Relaxed surfaces of ZrInCuSSe2 (Cmcm)

Miller indices refer to the conventional cell with roughly a = 3.8 Å, b = 14.2 Å, c = 9.8 Å. A slab's termination, or an adsorbate's site, needn't be the most stable one. Unless it was free, the lattice is the bulk crystal's, which may come from another functional.

A (010) slab (4 Cu, 4 In, 4 S, 8 Se and 4 Zr atoms), relaxed in r2SCAN+rVV10:
24
Lattice="3.7806 0 0 0 9.8251 0 0 0 29.4913" pbc="T T F"
In 0 7.369 7.947
Se 1.89 5.36 9.337
Se 1.89 9.378 9.337
S 0 2.456 10.393
Cu 1.89 7.369 10.661
Zr 0 0.055 11.246
Zr 0 4.858 11.246
Cu 1.89 2.456 11.711
S 0 7.369 12.033
Se 1.89 0.491 13.12
Se 1.89 4.421 13.12
In 1.89 7.369 14.436
In 0 2.456 15.055
Se 0 5.404 16.372
Se 0 9.334 16.372
S 1.89 2.456 17.458
Cu 0 7.369 17.78
Zr 1.89 4.967 18.245
Zr 1.89 9.77 18.245
Cu 0 2.456 18.83
S 1.89 7.369 19.098
Se 0 0.447 20.154
Se 0 4.465 20.154
In 1.89 2.456 21.545

A (010) slab (4 Cu, 4 In, 4 S, 8 Se and 4 Zr atoms), relaxed in r2SCAN+rVV10:
24
Lattice="3.7806 0 0 0 9.8251 0 0 0 28.6403" pbc="T T F"
In 0 2.456 7.871
Se 0 5.407 8.911
Se 0 9.33 8.911
S 1.89 2.456 9.974
Cu 0 7.369 10.296
Zr 1.89 4.97 10.766
Zr 1.89 9.768 10.766
Cu 0 2.456 11.348
S 1.89 7.369 11.65
Se 0 0.473 12.671
Se 0 4.44 12.671
In 0 7.369 14.192
In 1.89 2.456 14.448
Se 1.89 5.385 15.969
Se 1.89 9.352 15.969
S 0 2.456 16.99
Cu 1.89 7.369 17.293
Zr 0 0.057 17.874
Zr 0 4.855 17.874
Cu 1.89 2.456 18.344
S 0 7.369 18.666
Se 1.89 0.495 19.73
Se 1.89 4.418 19.73
In 1.89 7.369 20.77
